Relaxed surfaces of Cu3N6Ba10La2O6 (Immm)

Miller indices refer to the conventional cell with roughly a = 3.9 Å, b = 12.0 Å, c = 23.4 Å. A slab's termination, or an adsorbate's site, needn't be the most stable one. Unless it was free, the lattice is the bulk crystal's, which may come from another functional.

A (130) slab (40 Ba, 12 Cu, 8 La, 24 N and 24 O atoms, net moment 3.7 μB), relaxed in r2SCAN:
108
Lattice="14.3562 0 0 -4.2737 13.7053 0 0 0 24.7805" pbc="T T F"
Ba 12.829 1.144 8.099
Cu 1.696 2.306 8.101
Ba 4.932 3.377 8.089
Ba 1.755 5.713 8.089
Cu 5.03 6.838 8.099
Ba -2.727 12.587 8.099
N 3.164 1.231 8.158
N 0.233 3.387 8.158
N 6.468 5.765 8.212
N 3.578 7.891 8.212
Ba 8.305 8.018 8.162
Ba 5.182 10.316 8.162
Cu 8.417 11.441 8.197
Ba 8.563 4.048 8.251
Ba 12.486 4.981 8.252
Ba 1.315 9.38 8.251
N 9.947 10.319 8.263
N 6.89 12.568 8.263
Ba 1.038 13.403 8.252
O 7.146 1.809 8.433
O -0.4 7.361 8.433
La 9.233 0.268 8.457
O 10.603 6.875 8.491
La -2.492 8.894 8.457
O 3.407 12.169 8.491
O 10.724 2.534 8.604
O -0.774 10.992 8.604
Cu 3.369 4.58 10.747
Cu -0.001 -0.001 10.841
O 9.322 0.509 10.796
N 4.853 3.467 10.762
N 1.866 5.665 10.762
O -2.29 9.051 10.796
N 12.843 1.12 10.85
O 8.759 4.077 10.859
N 8.188 8.033 10.875
Cu 6.701 9.109 10.878
O 1.284 9.576 10.859
N 5.231 10.208 10.875
N -2.754 12.594 10.85
Ba 3.097 1.249 10.96
Ba 6.93 1.957 11.045
La 10.935 2.559 10.986
Ba 0.271 3.328 10.96
Ba 6.502 5.754 10.96
Ba -0.195 7.198 11.045
Ba 3.558 7.92 10.96
Ba 9.79 10.38 11.044
La -0.812 11.201 10.986
Ba 6.995 12.436 11.044
O 12.349 4.661 11.087
Ba 10.244 6.444 11.051
Ba 3.102 11.698 11.051
O 0.773 13.177 11.087
Ba 9.079 0.289 13.735
O 10.962 2.775 13.693
Ba 4.74 3.516 13.737
Ba 8.632 4.253 13.73
Ba 1.945 5.572 13.737
Ba -2.427 8.753 13.735
Ba 1.49 9.507 13.73
O -0.614 11.291 13.693
Ba 12.912 0.997 13.82
La 12.547 4.75 13.795
Ba 8.177 8.032 13.82
Ba 5.233 10.197 13.82
Ba -2.892 12.623 13.82
La 0.8 13.392 13.795
N 3.165 1.126 13.93
Cu 1.653 2.247 13.94
N 0.132 3.357 13.93
N 6.504 5.743 13.905
O 10.451 6.376 13.922
Cu 5.034 6.842 13.903
N 3.547 7.919 13.905
O 2.976 11.875 13.922
O 6.687 1.738 13.984
O -0.332 6.901 13.984
N 9.869 10.287 14.019
Cu 8.366 11.372 14.033
N 6.882 12.484 14.019
O 12.509 4.959 16.176
O 1.011 13.418 16.176
O 8.863 0.437 16.348
La 6.776 1.978 16.324
O 8.328 3.783 16.289
La -0.129 7.058 16.324
O -2.221 8.591 16.348
O 1.132 9.077 16.289
Ba 10.696 2.549 16.528
N 4.844 3.383 16.518
N 1.788 5.632 16.518
Ba 10.42 6.571 16.53
Ba -0.751 10.97 16.528
Ba 3.171 11.904 16.53
N 12.844 1.016 16.623
Cu 3.318 4.51 16.584
Ba 6.553 5.636 16.619
Ba 3.43 7.933 16.619
N 8.157 8.06 16.568
N 5.267 10.187 16.568
N -2.854 12.564 16.623
Ba 3.18 1.103 16.682
Ba 0.106 3.364 16.682
Cu 6.704 9.113 16.682
Ba 9.979 10.238 16.692
Ba 6.803 12.575 16.692
Cu 10.039 13.646 16.679

A (130) slab with Ba8CuLa2O4 beyond the crystal's formula (48 Ba, 13 Cu, 10 La, 24 N and 28 O atoms), relaxed in r2SCAN:
123
Lattice="14.3562 0 0 -4.2737 13.7053 0 0 0 27.6159" pbc="T T F"
Cu 1.563 2.396 7.906
Ba 5.122 2.913 7.985
Ba 1.734 5.662 8.047
Ba 8.347 8.143 8.134
Ba 5.402 10.534 8.085
Ba 12.923 1.138 8.186
N 0.197 3.547 8.17
Cu 8.397 11.517 8.226
Ba -2.781 12.414 8.181
Ba 12.472 5.008 8.296
Ba 1.011 9.529 8.265
N 9.869 10.335 8.309
N 6.877 12.705 8.269
La 9.353 0.594 8.46
O 7.503 2.146 8.513
Ba 8.816 4.268 8.459
O 10.448 6.752 8.549
O -0.481 7.392 8.457
O 10.719 2.569 8.599
La -2.575 8.792 8.627
O -1.073 10.673 8.725
N 4.882 3.403 10.472
Cu 3.434 4.561 10.55
N 1.955 5.707 10.647
N 8.068 8.026 10.749
Cu 6.599 9.134 10.737
N 5.128 10.301 10.686
O 9.318 0.599 10.783
Cu 0.008 0.015 10.916
N 12.865 1.165 10.942
Ba 3.537 7.982 10.94
O 1.255 9.621 10.858
N -2.773 12.585 10.901
Ba 3.154 1.164 11.007
Ba 0.346 3.345 10.963
O 8.766 4.135 11.041
Ba 6.476 5.746 11.03
O -2.405 8.911 10.986
Ba 2.974 11.774 11.005
Ba 6.983 1.999 11.077
La 11.007 2.629 11.118
O 12.38 4.726 11.096
Ba -0.164 7.169 11.087
Ba 9.7 10.376 11.149
La -0.875 11.164 11.145
Ba 6.967 12.501 11.055
Ba 10.201 6.526 11.203
O 0.673 13.088 11.495
O 11.005 2.813 13.588
Cu 5.042 6.825 13.647
N 3.559 7.944 13.62
Ba 1.982 5.572 13.717
N 6.516 5.688 13.663
Ba 5.268 10.18 13.65
O -0.723 11.197 13.668
O 3.001 11.848 13.662
Ba 9.026 0.261 13.787
Ba 12.927 1.03 13.822
N 3.153 1.109 13.757
Cu 1.652 2.246 13.808
Ba 4.734 3.463 13.794
Ba 8.635 4.231 13.828
La 12.609 4.827 13.791
Ba -2.436 8.737 13.849
Ba 1.467 9.461 13.767
La 0.778 13.371 13.825
N 0.151 3.383 13.859
O -0.246 7 13.948
Ba -2.951 12.625 13.898
O 6.656 1.68 14.028
O 10.386 6.349 13.954
Ba 8.119 8.018 13.966
N 9.828 10.253 13.996
Cu 8.345 11.372 13.969
N 6.871 12.509 13.953
O 12.714 5.11 16.121
Ba 3.186 11.671 16.413
La 6.654 1.863 16.497
Ba 10.678 2.493 16.539
La -0.094 7.033 16.471
Ba 3.687 7.821 16.467
Ba -0.805 11.029 16.529
O 1.008 13.471 16.52
O 8.895 0.357 16.575
Ba 0.151 3.328 16.609
Ba 6.42 5.697 16.561
Ba 10.413 6.424 16.611
O 1.436 9.287 16.63
Ba 6.911 12.452 16.586
Ba 2.959 1.148 16.653
N 4.796 3.327 16.674
Cu 3.296 4.477 16.7
N 1.805 5.613 16.715
Ba 9.85 10.215 16.676
O 8.343 3.893 16.833
O -2.224 8.577 16.758
N 8.26 7.896 16.93
Cu 6.788 9.064 16.879
N 5.319 10.172 16.867
N -2.924 12.49 16.968
N 12.779 1.089 17.144
Cu 9.953 13.637 17.065
O 0.104 7.524 18.891
O 6.942 1.923 19.017
La 1.607 9.405 18.989
O 10.157 2.346 19.103
O 2.939 11.445 19.067
Ba 8.845 0.224 19.157
La 8.308 3.899 19.156
O -0.488 10.805 19.159
N 6.51 5.493 19.347
N 3.518 7.863 19.306
Ba 0.915 13.19 19.32
N 3.108 0.945 19.446
Ba 4.738 3.354 19.43
Ba 1.812 5.784 19.435
Cu 4.991 6.68 19.39
Ba -1.98 8.669 19.35
Ba 7.985 7.664 19.531
Ba 5.04 10.055 19.482
Ba 12.539 1.579 19.631
Ba -2.703 12.536 19.569
Cu 1.742 2.097 19.71

A (130) slab with Ba8CuLa2O4 beyond the crystal's formula (48 Ba, 13 Cu, 10 La, 24 N and 28 O atoms, net moment 2.6 μB), relaxed in r2SCAN:
123
Lattice="14.3562 0 0 -4.2737 13.7053 0 0 0 27.6159" pbc="T T F"
Cu 5.145 6.69 7.922
Ba 5.257 3.356 8.022
Ba 1.828 5.787 8.031
Ba 12.829 1.035 8.142
Ba 5.393 10.462 8.08
Ba 8.811 4.327 8.209
N 6.605 5.638 8.177
Ba 8.238 8.003 8.182
Cu 8.418 11.504 8.208
Ba -2.769 12.429 8.192
N 6.896 12.691 8.228
Ba 1.028 9.543 8.254
N 9.925 10.382 8.32
La 9.301 0.605 8.429
Ba 12.465 5.186 8.413
O 7.519 2.155 8.489
O 10.534 6.7 8.547
O -0.45 7.375 8.455
O 10.762 2.452 8.609
La -2.62 8.856 8.63
O -1.066 10.689 8.718
N 1.851 5.648 10.534
Cu 3.354 4.517 10.596
N 4.821 3.402 10.678
N 5.12 10.28 10.682
O 9.308 0.6 10.759
Cu 6.626 9.164 10.792
O 1.262 9.621 10.828
Cu 0.036 0.047 10.879
N 12.893 1.184 10.861
Ba 6.506 5.738 10.941
Ba 3.595 7.938 10.893
N 8.119 8.094 10.876
N -2.746 12.602 10.907
Ba 3.203 1.167 11.029
Ba 7.003 2.03 11.027
O 12.405 4.744 11.032
O -2.396 8.953 10.989
Ba 2.983 11.753 11.009
Ba 6.942 12.502 11.027
La 10.957 2.626 11.065
Ba 0.309 3.332 11.054
O 8.829 4.115 11.077
Ba -0.141 7.227 11.108
La -0.869 11.162 11.148
Ba 10.173 6.502 11.212
Ba 9.69 10.402 11.153
O 0.691 13.082 11.524
O 11.006 2.833 13.568
N 3.531 7.915 13.594
Cu 5.04 6.813 13.667
Ba 5.259 10.177 13.692
O -0.723 11.2 13.671
O 2.975 11.855 13.679
Ba 9.03 0.27 13.787
N 3.148 1.111 13.826
Cu 1.652 2.246 13.808
N 0.156 3.381 13.79
Ba 4.779 3.468 13.752
Ba 8.631 4.222 13.829
La 12.574 4.839 13.781
Ba 1.985 5.571 13.754
N 6.516 5.701 13.78
Ba -2.453 8.751 13.849
Ba 1.484 9.446 13.767
N 6.872 12.496 13.836
La 0.813 13.358 13.835
Ba 12.882 1.024 13.864
O 10.412 6.343 13.937
O -0.246 6.998 13.945
Ba 8.128 8.02 13.924
Cu 8.347 11.384 13.948
Ba -2.954 12.626 13.862
O 6.655 1.66 14.048
N 9.856 10.282 14.022
O 12.697 5.116 16.092
Ba 3.215 11.695 16.404
O 8.832 0.377 16.539
La -0.1 7.035 16.467
Ba 3.697 7.796 16.462
Ba -0.828 10.971 16.508
Ba 2.995 1.161 16.561
La 6.704 1.866 16.551
Ba 10.658 2.463 16.589
Ba 0.102 3.326 16.587
Ba 6.445 5.695 16.589
Ba 10.405 6.445 16.607
O 1.428 9.244 16.627
O 0.983 13.453 16.584
Cu 3.269 4.445 16.737
N 1.777 5.596 16.709
N 5.268 10.104 16.74
Ba 9.792 10.259 16.723
Ba 6.881 12.459 16.675
N 4.768 3.309 16.754
O -2.231 8.577 16.788
Cu 6.761 9.033 16.824
N 12.84 1.09 16.938
O 8.353 3.892 16.857
N 8.268 7.918 16.933
Cu 10.033 13.68 17.02
N -2.82 12.55 17.082
O 0.097 7.508 18.898
O 6.899 2.041 19.007
La 1.651 9.342 18.986
O 10.142 2.337 19.127
O 2.853 11.497 19.069
La 8.36 3.887 19.187
O -0.519 10.823 19.161
Ba 0.922 13.012 19.203
N 3.462 7.816 19.296
Ba 8.85 0.165 19.407
N 6.491 5.507 19.388
Ba 1.8 5.769 19.423
Cu 4.969 6.693 19.408
Ba -1.997 8.654 19.362
Ba 5.149 10.195 19.433
N 6.782 12.56 19.439
Ba 4.832 3.457 19.474
Ba 7.994 7.735 19.535
Ba 12.404 1.136 19.594
Ba -2.797 12.41 19.585
Cu 8.242 11.508 19.694

A (130) slab with Ba8CuLa2N2O2 beyond the crystal's formula (48 Ba, 13 Cu, 10 La, 26 N and 26 O atoms, net moment 0.4 μB), relaxed in r2SCAN:
123
Lattice="14.3562 0 0 -4.2737 13.7053 0 0 0 27.6159" pbc="T T F"
Ba 5.04 3.637 8.029
Ba 1.854 5.982 8.017
Cu 5.034 6.867 8.121
Ba 8.255 8.022 8.147
Ba 5.203 10.181 8.13
Ba -2.708 12.386 8.135
Ba 12.943 1.058 8.173
N 6.538 5.722 8.174
N 3.521 7.981 8.159
Ba 1.248 9.512 8.217
Cu 8.449 11.489 8.16
N 6.956 12.698 8.198
Ba 8.743 4.43 8.268
N 9.955 10.367 8.259
La 9.533 0.41 8.37
Ba 12.483 5.143 8.405
O 10.487 6.591 8.504
O -0.486 7.35 8.47
O 10.77 2.404 8.606
La -2.539 8.822 8.588
O -1.052 10.639 8.72
Cu 3.351 4.509 10.637
N 1.85 5.6 10.643
O 9.327 0.562 10.697
N 4.873 3.408 10.668
N 8.131 8.083 10.829
Cu 6.644 9.165 10.81
N 5.143 10.3 10.767
Cu 0.062 0.038 10.85
N 12.889 1.166 10.856
Ba 3.543 7.969 10.91
O -2.382 8.896 10.946
O 1.27 9.652 10.901
N -2.715 12.611 10.855
Ba 3.215 1.172 11.009
La 10.945 2.572 11.036
O 8.759 4.056 10.971
O 12.374 4.699 11.024
Ba 6.443 5.805 10.965
Ba 3.019 11.789 11.035
Ba 6.98 12.435 11.034
Ba 6.952 2.007 11.112
Ba 0.303 3.332 11.066
Ba -0.128 7.232 11.107
Ba 9.746 10.371 11.082
La -0.809 11.154 11.1
Ba 10.166 6.488 11.188
O 0.719 13.108 11.533
O 10.999 2.793 13.639
Cu 5.046 6.81 13.74
N 3.551 7.898 13.738
Ba 5.252 10.177 13.694
O -0.702 11.189 13.655
O 2.978 11.876 13.71
Ba 9.063 0.277 13.813
Ba 12.908 0.991 13.837
N 3.156 1.123 13.81
Cu 1.652 2.246 13.808
N 0.149 3.369 13.806
Ba 4.753 3.501 13.779
Ba 8.598 4.215 13.803
La 12.564 4.823 13.776
Ba 1.951 5.595 13.789
N 6.535 5.681 13.784
Ba -2.455 8.739 13.819
Ba 1.486 9.459 13.797
N 6.852 12.516 13.832
Ba -2.92 12.602 13.827
La 0.823 13.374 13.839
O 10.409 6.322 13.906
Ba 8.135 8.02 13.922
N 9.836 10.299 13.878
Cu 8.341 11.388 13.875
O 6.662 1.699 13.977
O -0.267 7.008 13.96
O 12.669 5.089 16.083
Ba 3.221 11.71 16.428
Ba 10.709 2.485 16.503
La -0.16 7.043 16.516
Ba 3.642 7.827 16.534
Ba -0.841 10.965 16.509
O 8.902 0.436 16.645
Ba 3.002 1.161 16.55
La 6.716 1.92 16.58
Ba 0.09 3.32 16.607
Ba 6.407 5.762 16.582
Ba 10.368 6.409 16.581
O 1.013 13.498 16.591
O -2.239 8.545 16.715
O 1.413 9.302 16.67
Ba 9.845 10.229 16.706
Ba 6.944 12.393 16.651
N 4.772 3.327 16.76
Cu 3.243 4.454 16.766
N 1.746 5.586 16.761
N 8.244 7.898 16.849
Cu 6.743 9.033 16.806
N 5.257 10.115 16.786
N 12.788 1.084 16.947
O 8.334 3.93 16.919
N -2.819 12.597 16.973
Cu 10.036 13.688 16.979
O 0.083 7.559 18.896
O 6.891 2.088 19.01
La 1.57 9.376 19.028
O -0.483 10.848 19.146
O 2.9 11.606 19.112
La 8.128 4.082 19.246
Ba 0.904 13.055 19.211
Ba 8.917 0.063 19.348
Ba 4.718 3.434 19.443
N 6.431 5.499 19.418
N 3.433 7.83 19.357
Ba -2.216 8.685 19.399
N 6.849 12.476 19.442
Ba 1.739 5.812 19.481
Cu 4.938 6.709 19.455
Ba 8.184 8.016 19.486
Ba 5.133 10.175 19.469
N 9.866 10.217 19.457
Cu 8.353 11.33 19.495
Ba 12.621 0.856 19.587
Ba -2.823 12.216 19.599

A (130) slab with Ba4 beyond the crystal's formula (44 Ba, 12 Cu, 8 La, 24 N and 24 O atoms, net moment 3.9 μB), relaxed in r2SCAN:
112
Lattice="14.3562 0 0 -4.2737 13.7053 0 0 0 29.9916" pbc="T T F"
Ba 10.127 10.13 7.859
Ba 6.656 12.684 7.859
N 9.935 10.301 10.257
Cu 8.404 11.424 10.277
N 6.876 12.551 10.257
Ba 12.879 1.246 10.699
Ba -2.645 12.666 10.699
N 3.204 1.253 10.827
Cu 1.726 2.346 10.785
N 0.242 3.431 10.827
Ba 4.944 3.392 10.757
Ba 8.555 4.065 10.806
Ba 12.479 4.938 10.794
Ba 1.767 5.73 10.757
Cu 5.007 6.806 10.811
Ba 8.251 7.895 10.764
Ba 1.334 9.377 10.806
Ba 5.081 10.227 10.764
Ba 1 13.383 10.794
N 6.477 5.721 10.856
N 3.534 7.886 10.856
La 9.097 0.346 11.043
La -2.378 8.788 11.043
O 7.175 1.787 11.085
O 10.645 6.895 11.104
O -0.429 7.381 11.085
O 3.414 12.215 11.104
O 10.757 2.597 11.242
O -0.723 11.042 11.242
O 9.315 0.501 13.358
N 12.823 1.084 13.404
N 8.211 8.055 13.401
O -2.295 9.041 13.358
Cu 6.72 9.134 13.414
N 5.245 10.237 13.401
N -2.783 12.564 13.404
Cu 10.059 13.673 13.401
N 4.857 3.469 13.536
O 8.758 4.076 13.488
Cu 3.371 4.582 13.502
N 1.865 5.67 13.536
O 1.284 9.574 13.488
Ba 3.106 1.249 13.59
La 10.923 2.584 13.584
Ba 0.268 3.337 13.59
Ba 6.497 5.756 13.598
Ba 10.248 6.425 13.647
Ba 3.561 7.916 13.598
Ba 9.8 10.361 13.589
La -0.785 11.197 13.584
Ba 3.083 11.696 13.647
Ba 6.974 12.44 13.589
Ba 6.921 1.971 13.703
O 12.341 4.656 13.717
Ba -0.179 7.194 13.703
O 0.771 13.168 13.717
Ba 9.088 0.276 16.289
O 10.963 2.783 16.274
Ba 8.652 4.255 16.344
Ba -2.442 8.758 16.289
Ba 1.487 9.526 16.344
O -0.607 11.295 16.274
Ba 12.902 0.997 16.401
Ba 4.761 3.511 16.403
La 12.52 4.755 16.407
Ba 1.935 5.591 16.403
Ba 8.174 8.035 16.394
Ba 5.237 10.196 16.394
Ba -2.889 12.614 16.401
La 0.812 13.368 16.407
O 10.45 6.377 16.503
N 9.869 10.282 16.455
Cu 8.364 11.37 16.49
O 2.977 11.875 16.503
N 6.878 12.483 16.455
N 3.186 1.163 16.588
O 6.694 1.745 16.633
Cu 1.676 2.278 16.591
N 0.161 3.387 16.588
N 6.49 5.715 16.591
Cu 5.015 6.817 16.578
O -0.326 6.91 16.633
N 3.524 7.897 16.591
O 12.458 4.909 18.75
O 0.978 13.355 18.75
O 8.834 0.459 18.907
La 6.911 1.9 18.949
O 8.321 3.736 18.888
La -0.243 7.163 18.949
O -2.192 8.57 18.907
O 1.09 9.056 18.888
N 8.201 8.065 19.135
N 5.258 10.23 19.135
N 12.805 0.993 19.165
Ba 10.735 2.568 19.197
Ba 6.654 5.724 19.227
Ba 10.401 6.575 19.186
Ba 3.484 8.056 19.227
Cu 6.728 9.145 19.18
Ba 9.968 10.221 19.235
Ba -0.744 11.013 19.197
Ba 3.18 11.886 19.186
N -2.864 12.52 19.165
Ba 6.79 12.559 19.235
Cu 10.009 13.605 19.207
Ba 3.129 1 19.292
Ba 0.024 3.285 19.292
N 4.859 3.4 19.735
Cu 3.331 4.528 19.714
N 1.8 5.651 19.735
Ba 5.079 3.268 22.133
Ba 1.608 5.821 22.133

A (130) slab with Ba10CuLa2O6 beyond the crystal's formula (40 Ba, 10 Cu, 8 La, 18 N and 24 O atoms, net moment 0.9 μB), relaxed in r2SCAN:
100
Lattice="14.3562 0 0 -4.2737 13.7053 0 0 0 24.7805" pbc="T T F"
Ba 5.271 10.594 7.79
Ba 4.892 3.195 8.04
Ba 1.669 5.56 8.035
Ba 12.888 1.169 8.119
Cu 1.739 2.28 8.147
Ba -2.723 12.598 8.1
Ba 1.027 13.299 8.132
N 3.263 1.168 8.185
N 0.24 3.412 8.2
Ba 12.48 4.952 8.224
Ba 8.339 8.145 8.194
Cu 8.408 11.44 8.246
Ba 8.657 3.981 8.349
Ba 1.139 9.354 8.261
N 9.918 10.284 8.312
N 6.863 12.556 8.291
O 7.209 1.839 8.442
O -0.413 7.335 8.426
La 9.245 0.346 8.524
O 10.569 6.903 8.518
La -2.517 8.886 8.46
O 10.722 2.6 8.619
O -0.765 10.928 8.617
O 3.529 12.198 8.617
N 4.925 3.519 10.698
Cu 3.44 4.634 10.66
N 1.941 5.748 10.665
O -2.306 9.031 10.814
Cu 6.622 9.101 10.843
O 1.382 9.568 10.843
Cu 0.016 0.002 10.854
O 9.381 0.569 10.853
N 12.853 1.125 10.866
Ba 3.103 1.227 10.922
O 8.721 4.134 10.914
N 8.122 7.978 10.898
N -2.745 12.577 10.861
La 10.995 2.588 11.039
Ba 0.326 3.311 10.967
Ba 6.485 5.762 11.009
Ba 10.302 6.492 11.045
Ba -0.203 7.148 11.039
La -0.857 11.184 11.019
Ba 6.91 1.93 11.06
O 12.391 4.697 11.136
Ba 3.522 7.843 11.112
Ba 9.78 10.431 11.069
Ba 2.997 11.677 11.063
Ba 7.074 12.525 11.076
O 0.839 13.106 11.142
O 10.896 2.846 13.638
O -0.656 11.254 13.645
Ba 9.098 0.317 13.72
Ba 4.661 3.426 13.705
Ba 8.738 4.275 13.718
Ba 1.955 5.52 13.712
Ba 8.213 8.108 13.669
Ba -2.418 8.803 13.741
Ba 1.432 9.46 13.735
La 0.74 13.364 13.741
La 12.592 4.767 13.762
Ba 5.25 10.189 13.771
Ba -2.947 12.64 13.814
Ba 12.905 1.019 13.858
N 3.156 1.121 13.915
O 6.628 1.678 13.928
Cu 1.637 2.244 13.926
N 0.123 3.375 13.92
O 10.353 6.383 13.938
Cu 5.113 6.85 13.938
N 3.613 7.973 13.883
O 3.013 11.818 13.867
O -0.315 6.92 13.967
N 9.794 10.203 14.116
Cu 8.295 11.317 14.121
N 6.81 12.432 14.083
O 8.206 3.754 16.164
O 12.5 5.024 16.164
O 1.013 13.352 16.162
O 8.799 0.407 16.339
La 6.763 1.901 16.257
La -0.105 7.065 16.32
O 1.166 9.048 16.263
O -2.209 8.617 16.355
Ba 3.078 11.971 16.432
N 4.871 3.396 16.49
Cu 3.327 4.512 16.535
N 1.817 5.667 16.469
Ba 10.596 6.598 16.519
N 12.746 1.078 16.595
Ba 10.708 2.652 16.648
Ba 3.396 7.807 16.587
Ba -0.745 10.999 16.557
N -2.861 12.539 16.58
Cu 9.996 13.672 16.633
Ba 3.12 1.077 16.661
Ba 0.102 3.354 16.68
Ba 10.066 10.391 16.745
Ba 6.843 12.756 16.74
Ba 6.464 5.357 16.99

A (130) slab with Ba14Cu3La2N2O6 beyond the crystal's formula (44 Ba, 12 Cu, 8 La, 20 N and 24 O atoms, net moment 1.6 μB), relaxed in r2SCAN:
108
Lattice="14.3562 0 0 -4.2737 13.7053 0 0 0 29.9916" pbc="T T F"
Ba 10.027 10.21 7.987
Ba 6.762 12.611 7.987
N 9.997 10.345 10.473
Cu 8.425 11.453 10.471
N 6.9 12.623 10.473
Cu 1.718 2.335 10.701
Ba 5.031 3.53 10.746
Ba 1.872 5.853 10.746
Ba 8.224 7.882 10.749
Ba 5.077 10.197 10.749
Ba 12.812 1.104 10.768
Ba 8.579 4.097 10.796
Cu 4.996 6.791 10.846
Ba 1.358 9.41 10.796
Ba -2.76 12.56 10.768
Ba 12.42 5.134 10.913
N 6.495 5.664 10.873
N 3.473 7.886 10.873
Ba 1.203 13.385 10.913
La 9.147 0.356 11.063
O 7.119 1.74 11.104
O 10.656 6.797 11.116
O -0.458 7.315 11.104
La -2.383 8.838 11.063
O 3.316 12.196 11.116
O 10.693 2.461 11.28
O -0.834 10.941 11.28
O 9.325 0.504 13.396
N 4.828 3.428 13.424
Cu 3.333 4.53 13.398
N 1.836 5.63 13.424
N 8.212 8.05 13.408
O -2.295 9.052 13.396
Cu 6.716 9.13 13.41
N 5.241 10.236 13.408
Cu 0.005 0.007 13.462
N 12.84 1.117 13.473
O 8.779 4.074 13.486
O 1.276 9.594 13.486
N -2.756 12.59 13.473
La 10.89 2.576 13.587
O 12.345 4.657 13.586
Ba 6.481 5.777 13.597
Ba 3.586 7.907 13.597
Ba 9.767 10.364 13.593
La -0.782 11.163 13.587
Ba 6.987 12.41 13.593
O 0.771 13.172 13.586
Ba 3.105 1.249 13.676
Ba 6.939 2.004 13.716
Ba 0.268 3.336 13.676
Ba 10.215 6.453 13.684
Ba -0.153 7.221 13.716
Ba 3.119 11.673 13.684
Ba 9.07 0.242 16.276
Ba 12.904 0.997 16.315
Ba 8.616 4.278 16.308
Ba -2.468 8.73 16.276
Ba 1.52 9.499 16.308
Ba -2.89 12.616 16.315
O 10.964 2.78 16.406
Ba 4.748 3.542 16.399
La 12.517 4.788 16.404
Ba 1.968 5.587 16.399
Ba 8.149 8.045 16.394
Ba 5.254 10.175 16.394
O -0.61 11.294 16.406
La 0.845 13.375 16.404
N 3.169 1.129 16.518
Cu 1.647 2.239 16.53
N 0.134 3.361 16.518
O 10.459 6.358 16.505
O 2.956 11.877 16.505
O 6.684 1.742 16.596
N 6.494 5.715 16.583
Cu 5.018 6.822 16.582
O -0.327 6.9 16.596
N 3.523 7.901 16.583
N 9.899 10.322 16.568
Cu 8.402 11.421 16.593
N 6.907 12.523 16.568
O 12.568 5.011 18.712
O 1.042 13.49 18.712
O 8.889 0.506 18.887
La 6.862 1.89 18.928
O 8.418 3.755 18.876
La -0.239 7.113 18.928
O -2.163 8.637 18.887
O 1.079 9.155 18.876
Ba 10.531 2.566 19.079
N 8.261 8.065 19.119
Cu 6.739 9.161 19.146
N 5.24 10.288 19.119
Ba -0.686 10.818 19.079
Ba 3.196 1.142 19.223
Ba 0.139 3.392 19.223
Ba 6.658 5.754 19.242
Ba 10.377 6.542 19.196
Ba 3.511 8.069 19.242
Ba 9.862 10.098 19.245
Ba 3.156 11.854 19.196
Ba 6.704 12.421 19.245
Cu 10.017 13.616 19.29
N 4.835 3.328 19.519
Cu 3.31 4.499 19.52
N 1.738 5.607 19.519
Ba 4.973 3.34 22.004
Ba 1.708 5.742 22.004
